Relaxed structures from a DFT study of F2 adsorbed on hydroxylated anatase TiO2(001), with 4.7 terminal OH per nm²

They can include metastable forms and reference structures, such as a clean host or a free molecule. Learned potentials proposed many of the starting structures, and made any amorphous part.

A slab (F2H12O78Ti36), relaxed in r2SCAN+rVV10 with the first 63 atoms held:
128
Lattice="11.3252 0 0 0 11.3252 0 0 0 29" pbc="T T F"
H 8.209 0.358 5
H 1.219 0.565 5.51
H 5.074 3.08 5.616
O 7.602 0.597 5.709
H 11.316 2.146 5.725
O 0.296 0.587 5.818
O 3.492 0.589 5.821
H 3.692 1.567 5.768
H 7.426 2.144 5.76
O 11.254 3.138 5.788
O 4.137 3.077 5.883
O 7.269 3.125 5.881
O 0.017 5.879 6.621
O 3.733 5.895 6.627
O 7.56 5.909 6.598
O 11.28 9.149 6.622
O 3.805 9.166 6.598
O 7.571 9.197 6.658
Ti 11.31 4.165 7.205
Ti 3.755 10.856 7.22
Ti 7.536 10.867 7.233
Ti 3.772 4.221 7.28
Ti 7.527 4.213 7.252
Ti 11.322 10.812 7.269
Ti -0.001 7.499 7.414
Ti 3.772 7.538 7.405
Ti 7.549 7.511 7.417
O 9.453 11.131 7.65
O 5.666 11.151 7.643
O 1.909 3.917 7.657
O 9.411 4.004 7.693
O 5.644 4.198 7.778
O 5.663 7.532 7.775
O 9.434 7.519 7.785
O 1.884 7.566 7.78
O 1.871 10.9 7.752
O 3.765 3.738 9.233
O 7.541 3.722 9.218
O 11.323 3.737 9.187
O 7.551 11.246 9.197
O 11.315 11.25 9.237
O 3.781 11.277 9.204
O 3.774 7.502 9.328
O 7.546 7.479 9.333
O 11.324 7.494 9.337
Ti 1.874 3.714 9.639
Ti 9.431 3.734 9.633
Ti 5.655 11.305 9.639
Ti 9.438 11.298 9.65
Ti 5.659 3.75 9.663
Ti 1.887 7.501 9.727
Ti 5.658 7.518 9.728
Ti 9.437 7.51 9.728
Ti 1.89 11.271 9.658
O 1.877 1.839 10.058
O 5.665 1.846 10.059
O 9.434 1.844 10.06
O 1.883 5.615 10.093
O 5.657 5.631 10.125
O 9.435 5.617 10.103
O 1.894 9.389 10.119
O 5.66 9.404 10.093
O 9.427 9.398 10.096
O 1.928 11.28 11.633
O 5.662 11.301 11.633
O 9.397 11.297 11.634
O 1.832 3.707 11.675
O 5.689 3.721 11.694
O 9.461 3.72 11.674
O 1.919 7.5 11.697
O 5.641 7.526 11.68
O 9.416 7.514 11.687
Ti 1.916 9.394 12.041
Ti 5.644 9.42 12.037
Ti 9.415 9.415 12.024
Ti 1.928 1.829 12.076
Ti 5.666 1.861 12.11
Ti 9.414 1.869 12.08
Ti 1.913 5.582 12.116
Ti 5.644 5.618 12.133
Ti 9.416 5.605 12.109
O 7.536 9.371 12.426
O 11.324 9.395 12.402
O 11.304 1.715 12.495
O 3.784 1.837 12.523
O 3.763 5.552 12.543
O 7.554 5.603 12.546
O 11.319 5.679 12.516
O 3.777 9.387 12.457
O 7.569 1.799 12.557
O 1.867 1.599 14.003
O 5.669 6.009 14.024
O 1.873 9.509 13.988
O 5.665 9.484 13.996
O 9.434 9.501 13.962
O 5.67 1.7 14.081
O 9.468 1.867 14.13
O 1.845 5.812 14.076
O 9.454 5.834 14.055
Ti 7.54 9.429 14.34
Ti 11.322 9.453 14.293
Ti 11.318 1.445 14.404
Ti 0.001 6.123 14.44
Ti 3.773 9.438 14.403
Ti 3.77 1.457 14.544
Ti 7.552 1.477 14.549
Ti 7.541 6.094 14.523
Ti 3.779 6.084 14.576
O 11.307 7.801 15.04
O 7.601 7.822 15.12
O 7.578 11.138 15.098
O 11.268 11.147 15.056
O 3.725 7.84 15.186
O 3.774 11.103 15.181
O 3.536 2.546 15.911
H 3.698 3.568 15.943
O 3.84 5.01 15.872
O 7.513 5.046 15.911
O 0.442 2.598 15.99
O 10.98 5.001 15.968
O 7.504 2.482 16.095
H 0.046 3.526 16.065
H 7.499 4.065 16.079
H 1.405 2.661 16.164
F 0.823 5.436 16.709
H 7.091 2.143 16.897
H 3.374 5.411 17.383
F 3.01 5.604 18.237

A slab (F2H12O78Ti36), relaxed in r2SCAN+rVV10 with the first 63 atoms held:
128
Lattice="11.3252 0 0 0 11.3252 0 0 0 29" pbc="T T F"
H 8.209 0.358 5
H 1.219 0.565 5.51
H 5.074 3.08 5.616
O 7.602 0.597 5.709
H 11.316 2.146 5.725
O 0.296 0.587 5.818
O 3.492 0.589 5.821
H 3.692 1.567 5.768
H 7.426 2.144 5.76
O 11.254 3.138 5.788
O 4.137 3.077 5.883
O 7.269 3.125 5.881
O 0.017 5.879 6.621
O 3.733 5.895 6.627
O 7.56 5.909 6.598
O 11.28 9.149 6.622
O 3.805 9.166 6.598
O 7.571 9.197 6.658
Ti 11.31 4.165 7.205
Ti 3.755 10.856 7.22
Ti 7.536 10.867 7.233
Ti 3.772 4.221 7.28
Ti 7.527 4.213 7.252
Ti 11.322 10.812 7.269
Ti -0.001 7.499 7.414
Ti 3.772 7.538 7.405
Ti 7.549 7.511 7.417
O 9.453 11.131 7.65
O 5.666 11.151 7.643
O 1.909 3.917 7.657
O 9.411 4.004 7.693
O 5.644 4.198 7.778
O 5.663 7.532 7.775
O 9.434 7.519 7.785
O 1.884 7.566 7.78
O 1.871 10.9 7.752
O 3.765 3.738 9.233
O 7.541 3.722 9.218
O 11.323 3.737 9.187
O 7.551 11.246 9.197
O 11.315 11.25 9.237
O 3.781 11.277 9.204
O 3.774 7.502 9.328
O 7.546 7.479 9.333
O 11.324 7.494 9.337
Ti 1.874 3.714 9.639
Ti 9.431 3.734 9.633
Ti 5.655 11.305 9.639
Ti 9.438 11.298 9.65
Ti 5.659 3.75 9.663
Ti 1.887 7.501 9.727
Ti 5.658 7.518 9.728
Ti 9.437 7.51 9.728
Ti 1.89 11.271 9.658
O 1.877 1.839 10.058
O 5.665 1.846 10.059
O 9.434 1.844 10.06
O 1.883 5.615 10.093
O 5.657 5.631 10.125
O 9.435 5.617 10.103
O 1.894 9.389 10.119
O 5.66 9.404 10.093
O 9.427 9.398 10.096
O 5.643 11.287 11.608
O 9.446 11.295 11.637
O 1.87 3.72 11.672
O 5.672 3.721 11.694
O 9.427 3.723 11.679
O 1.886 7.511 11.671
O 5.656 7.516 11.698
O 9.431 7.508 11.687
O 1.882 11.293 11.655
Ti 1.883 9.412 12.04
Ti 5.653 9.409 12.029
Ti 9.433 9.415 12.028
Ti 5.647 1.83 12.082
Ti 1.885 1.859 12.107
Ti 9.44 1.866 12.096
Ti 1.88 5.611 12.098
Ti 5.667 5.589 12.126
Ti 9.433 5.603 12.127
O 3.768 9.407 12.436
O 7.544 9.404 12.417
O 11.321 9.378 12.429
O 3.764 1.84 12.531
O 7.556 1.793 12.509
O 3.776 5.61 12.53
O 11.322 5.594 12.543
O 11.315 1.811 12.553
O 7.541 5.618 12.575
O 5.67 1.466 13.981
O 1.894 6.036 13.992
O 1.878 9.437 13.995
O 9.432 9.437 13.973
O 5.659 9.48 13.978
O 1.885 1.708 14.088
O 9.413 1.733 14.1
O 5.633 5.796 14.112
O 9.45 5.877 14.067
Ti 7.543 9.407 14.335
Ti 11.317 9.409 14.345
Ti 3.77 9.435 14.355
Ti 0.006 1.443 14.531
Ti 3.787 1.424 14.521
Ti 7.549 1.394 14.464
Ti 0.008 6.093 14.512
Ti 3.77 6.102 14.482
Ti 7.556 6.064 14.557
O 3.806 7.783 15.115
O 7.527 7.785 15.118
O 11.303 7.799 15.144
O 7.587 11.072 15.116
O 11.294 11.101 15.103
O 3.741 11.066 15.159
O 4.069 2.485 15.919
O 7.142 2.53 15.903
O 0.229 5.023 15.897
O 3.432 4.972 15.9
O 0.002 2.483 16.047
H 3.866 3.463 15.983
H 0.099 4.038 16.026
O 7.607 5.077 16.004
H 7.507 4.095 16.081
H 6.23 2.446 16.241
H 2.503 4.979 16.19
H 10.907 2.141 16.851
F 8.611 1.792 17.264
F 9.72 1.32 18.12

A slab (F2H12O78Ti36), relaxed in r2SCAN+rVV10 with the first 63 atoms held:
128
Lattice="11.3252 0 0 0 11.3252 0 0 0 29" pbc="T T F"
H 8.209 0.358 5
H 1.219 0.565 5.51
H 5.074 3.08 5.616
O 7.602 0.597 5.709
H 11.316 2.146 5.725
O 0.296 0.587 5.818
O 3.492 0.589 5.821
H 3.692 1.567 5.768
H 7.426 2.144 5.76
O 11.254 3.138 5.788
O 4.137 3.077 5.883
O 7.269 3.125 5.881
O 0.017 5.879 6.621
O 3.733 5.895 6.627
O 7.56 5.909 6.598
O 11.28 9.149 6.622
O 3.805 9.166 6.598
O 7.571 9.197 6.658
Ti 11.31 4.165 7.205
Ti 3.755 10.856 7.22
Ti 7.536 10.867 7.233
Ti 3.772 4.221 7.28
Ti 7.527 4.213 7.252
Ti 11.322 10.812 7.269
Ti -0.001 7.499 7.414
Ti 3.772 7.538 7.405
Ti 7.549 7.511 7.417
O 9.453 11.131 7.65
O 5.666 11.151 7.643
O 1.909 3.917 7.657
O 9.411 4.004 7.693
O 5.644 4.198 7.778
O 5.663 7.532 7.775
O 9.434 7.519 7.785
O 1.884 7.566 7.78
O 1.871 10.9 7.752
O 3.765 3.738 9.233
O 7.541 3.722 9.218
O 11.323 3.737 9.187
O 7.551 11.246 9.197
O 11.315 11.25 9.237
O 3.781 11.277 9.204
O 3.774 7.502 9.328
O 7.546 7.479 9.333
O 11.324 7.494 9.337
Ti 1.874 3.714 9.639
Ti 9.431 3.734 9.633
Ti 5.655 11.305 9.639
Ti 9.438 11.298 9.65
Ti 5.659 3.75 9.663
Ti 1.887 7.501 9.727
Ti 5.658 7.518 9.728
Ti 9.437 7.51 9.728
Ti 1.89 11.271 9.658
O 1.877 1.839 10.058
O 5.665 1.846 10.059
O 9.434 1.844 10.06
O 1.883 5.615 10.093
O 5.657 5.631 10.125
O 9.435 5.617 10.103
O 1.894 9.389 10.119
O 5.66 9.404 10.093
O 9.427 9.398 10.096
O 5.638 11.288 11.609
O 9.438 11.294 11.636
O 1.866 3.721 11.671
O 5.672 3.721 11.692
O 9.432 3.723 11.68
O 1.886 7.512 11.671
O 5.655 7.517 11.7
O 9.428 7.508 11.687
O 1.888 11.294 11.656
Ti 1.883 9.413 12.039
Ti 5.649 9.409 12.033
Ti 9.426 9.413 12.029
Ti 5.655 1.831 12.082
Ti 1.885 1.861 12.105
Ti 9.431 1.863 12.094
Ti 1.88 5.611 12.096
Ti 5.669 5.588 12.125
Ti 9.433 5.601 12.126
O 3.766 9.406 12.445
O 7.539 9.408 12.422
O 11.319 9.383 12.427
O 7.554 1.806 12.505
O 11.316 1.803 12.547
O 3.762 1.851 12.535
O 3.777 5.607 12.527
O 11.322 5.598 12.539
O 7.543 5.62 12.573
O 5.672 1.465 13.983
O 1.895 6.03 13.99
O 1.876 9.432 13.991
O 9.429 9.428 13.974
O 5.653 9.48 13.983
O 1.878 1.721 14.095
O 9.415 1.703 14.09
O 5.633 5.774 14.113
O 9.453 5.865 14.068
Ti 7.537 9.402 14.343
Ti 11.313 9.405 14.341
Ti 3.762 9.431 14.366
Ti 0.004 1.436 14.515
Ti 3.79 1.444 14.517
Ti 7.546 1.385 14.477
Ti 0.011 6.091 14.509
Ti 3.773 6.09 14.479
Ti 7.557 6.053 14.558
O 3.82 7.768 15.099
O 7.523 7.773 15.121
O 11.302 7.794 15.14
O 7.588 11.053 15.137
O 11.296 11.097 15.099
O 3.751 11.082 15.153
O 4.061 2.511 15.905
O 7.229 2.497 15.913
O 0.245 5.03 15.906
O 3.416 4.982 15.913
O 11.273 2.489 16.038
H 3.849 3.488 15.983
H 0.1 4.048 16.018
H 7.557 4.058 16.047
O 7.618 5.049 15.994
H 6.299 2.487 16.205
H 2.482 4.993 16.187
H 10.738 2.206 16.788
F 2.55 9.833 16.812
F 1.871 8.834 17.557

A slab (F2H12O78Ti36), relaxed in r2SCAN+rVV10 with the first 63 atoms held:
128
Lattice="11.3252 0 0 0 11.3252 0 0 0 29" pbc="T T F"
H 8.209 0.358 5
H 1.219 0.565 5.51
H 5.074 3.08 5.616
O 7.602 0.597 5.709
H 11.316 2.146 5.725
O 0.296 0.587 5.818
O 3.492 0.589 5.821
H 3.692 1.567 5.768
H 7.426 2.144 5.76
O 11.254 3.138 5.788
O 4.137 3.077 5.883
O 7.269 3.125 5.881
O 0.017 5.879 6.621
O 3.733 5.895 6.627
O 7.56 5.909 6.598
O 11.28 9.149 6.622
O 3.805 9.166 6.598
O 7.571 9.197 6.658
Ti 11.31 4.165 7.205
Ti 3.755 10.856 7.22
Ti 7.536 10.867 7.233
Ti 3.772 4.221 7.28
Ti 7.527 4.213 7.252
Ti 11.322 10.812 7.269
Ti -0.001 7.499 7.414
Ti 3.772 7.538 7.405
Ti 7.549 7.511 7.417
O 9.453 11.131 7.65
O 5.666 11.151 7.643
O 1.909 3.917 7.657
O 9.411 4.004 7.693
O 5.644 4.198 7.778
O 5.663 7.532 7.775
O 9.434 7.519 7.785
O 1.884 7.566 7.78
O 1.871 10.9 7.752
O 3.765 3.738 9.233
O 7.541 3.722 9.218
O 11.323 3.737 9.187
O 7.551 11.246 9.197
O 11.315 11.25 9.237
O 3.781 11.277 9.204
O 3.774 7.502 9.328
O 7.546 7.479 9.333
O 11.324 7.494 9.337
Ti 1.874 3.714 9.639
Ti 9.431 3.734 9.633
Ti 5.655 11.305 9.639
Ti 9.438 11.298 9.65
Ti 5.659 3.75 9.663
Ti 1.887 7.501 9.727
Ti 5.658 7.518 9.728
Ti 9.437 7.51 9.728
Ti 1.89 11.271 9.658
O 1.877 1.839 10.058
O 5.665 1.846 10.059
O 9.434 1.844 10.06
O 1.883 5.615 10.093
O 5.657 5.631 10.125
O 9.435 5.617 10.103
O 1.894 9.389 10.119
O 5.66 9.404 10.093
O 9.427 9.398 10.096
O 9.453 3.726 11.62
O 5.729 11.267 11.588
O 9.399 11.312 11.644
O 1.939 3.724 11.661
O 5.642 3.709 11.684
O 1.806 7.527 11.677
O 5.667 7.517 11.701
O 9.422 7.514 11.707
O 1.87 11.292 11.669
Ti 9.543 1.902 12.039
Ti 9.398 9.429 12.03
Ti 5.708 1.804 12.053
Ti 1.959 1.868 12.091
Ti 1.853 5.621 12.088
Ti 5.638 5.576 12.107
Ti 9.412 5.593 12.089
Ti 1.724 9.416 12.074
Ti 5.732 9.391 12.056
O 3.851 1.802 12.508
O 0.057 1.886 12.478
O 7.606 1.901 12.468
O 7.522 5.566 12.499
O 11.306 5.571 12.463
O 3.754 5.666 12.496
O 3.738 9.425 12.475
O 7.564 9.367 12.539
O 11.213 9.468 12.555
O 5.798 1.212 13.929
O 9.475 1.946 14.029
O 9.433 5.441 14.017
O 1.848 5.961 13.993
O 5.642 9.393 14.026
O 1.982 1.817 14.06
O 5.614 5.632 14.091
O 1.833 9.293 14.054
Ti 7.716 1.315 14.288
Ti 3.738 9.368 14.339
O 9.27 9.801 14.285
Ti 11.254 6.005 14.436
Ti 3.881 1.367 14.465
Ti 0.083 1.644 14.485
Ti 7.557 5.738 14.494
Ti 3.747 6.017 14.46
O 10.841 7.717 14.688
Ti 7.339 9.186 14.722
O 8.409 10.879 14.725
Ti 0.141 9.43 14.773
O 7.708 7.464 14.935
O 11.297 11.318 14.869
O 3.814 7.685 15.075
O 3.699 11.026 15.103
O 4.285 2.451 15.815
O 7.291 2.136 15.859
H 3.989 3.404 15.924
O 3.423 4.865 15.869
H 6.332 2.223 16.038
O 7.569 4.754 15.957
O 0.169 5.152 15.981
O 0.047 2.562 16.095
H 7.623 3.783 16.091
H 0.062 4.184 16.167
H 2.513 4.893 16.209
F 6.858 9.605 16.376
F 0.561 9.355 16.488
H 11.208 2.105 16.926

A slab (F2H12O78Ti36), relaxed in r2SCAN+rVV10 with the first 63 atoms held:
128
Lattice="11.3252 0 0 0 11.3252 0 0 0 29" pbc="T T F"
H 8.209 0.358 5
H 1.219 0.565 5.51
H 5.074 3.08 5.616
O 7.602 0.597 5.709
H 11.316 2.146 5.725
O 0.296 0.587 5.818
O 3.492 0.589 5.821
H 3.692 1.567 5.768
H 7.426 2.144 5.76
O 11.254 3.138 5.788
O 4.137 3.077 5.883
O 7.269 3.125 5.881
O 0.017 5.879 6.621
O 3.733 5.895 6.627
O 7.56 5.909 6.598
O 11.28 9.149 6.622
O 3.805 9.166 6.598
O 7.571 9.197 6.658
Ti 11.31 4.165 7.205
Ti 3.755 10.856 7.22
Ti 7.536 10.867 7.233
Ti 3.772 4.221 7.28
Ti 7.527 4.213 7.252
Ti 11.322 10.812 7.269
Ti -0.001 7.499 7.414
Ti 3.772 7.538 7.405
Ti 7.549 7.511 7.417
O 9.453 11.131 7.65
O 5.666 11.151 7.643
O 1.909 3.917 7.657
O 9.411 4.004 7.693
O 5.644 4.198 7.778
O 5.663 7.532 7.775
O 9.434 7.519 7.785
O 1.884 7.566 7.78
O 1.871 10.9 7.752
O 3.765 3.738 9.233
O 7.541 3.722 9.218
O 11.323 3.737 9.187
O 7.551 11.246 9.197
O 11.315 11.25 9.237
O 3.781 11.277 9.204
O 3.774 7.502 9.328
O 7.546 7.479 9.333
O 11.324 7.494 9.337
Ti 1.874 3.714 9.639
Ti 9.431 3.734 9.633
Ti 5.655 11.305 9.639
Ti 9.438 11.298 9.65
Ti 5.659 3.75 9.663
Ti 1.887 7.501 9.727
Ti 5.658 7.518 9.728
Ti 9.437 7.51 9.728
Ti 1.89 11.271 9.658
O 1.877 1.839 10.058
O 5.665 1.846 10.059
O 9.434 1.844 10.06
O 1.883 5.615 10.093
O 5.657 5.631 10.125
O 9.435 5.617 10.103
O 1.894 9.389 10.119
O 5.66 9.404 10.093
O 9.427 9.398 10.096
O 5.652 11.286 11.602
O 9.435 11.296 11.637
O 1.87 3.722 11.671
O 5.663 3.722 11.693
O 9.433 3.724 11.679
O 1.888 7.511 11.67
O 5.657 7.517 11.7
O 9.427 7.509 11.688
O 1.88 11.294 11.658
Ti 1.885 9.413 12.04
Ti 5.655 9.408 12.031
Ti 9.429 9.414 12.029
Ti 5.651 1.827 12.077
Ti 1.883 1.863 12.106
Ti 9.432 1.864 12.098
Ti 1.881 5.613 12.097
Ti 5.667 5.587 12.126
Ti 9.432 5.6 12.126
O 3.77 9.416 12.436
O 7.543 9.405 12.426
O 11.319 9.378 12.427
O 3.763 1.844 12.53
O 7.549 1.827 12.512
O 3.776 5.614 12.532
O 11.322 5.597 12.541
O 11.314 1.814 12.551
O 7.54 5.615 12.574
O 5.666 1.396 13.964
O 1.893 6.038 13.992
O 1.879 9.411 13.992
O 9.431 9.446 13.978
O 5.66 9.481 13.982
O 1.884 1.72 14.092
O 9.409 1.687 14.089
O 5.633 5.786 14.115
O 9.451 5.864 14.067
Ti 7.543 9.4 14.348
Ti 11.318 9.398 14.341
Ti 3.771 9.432 14.358
Ti 0.004 1.433 14.522
Ti 3.788 1.416 14.509
Ti 7.535 1.396 14.473
Ti 0.008 6.085 14.51
Ti 3.77 6.099 14.483
Ti 7.556 6.053 14.559
O 3.812 7.778 15.117
O 7.531 7.776 15.121
O 11.295 7.789 15.144
O 0.001 11.093 15.091
O 3.72 11.061 15.162
O 7.572 11.053 15.16
O 4.113 2.508 15.873
O 7.142 2.536 15.854
O 0.239 5.009 15.894
O 3.416 4.97 15.9
O 11.275 2.468 16.048
H 3.869 3.478 15.954
H 0.079 4.033 16.033
O 7.616 5.064 16.004
H 6.192 2.545 16.087
H 7.529 4.075 16.056
H 2.482 4.97 16.174
H 10.864 2.092 16.838
F 8.979 0.223 16.876
F 9.871 0.625 17.934
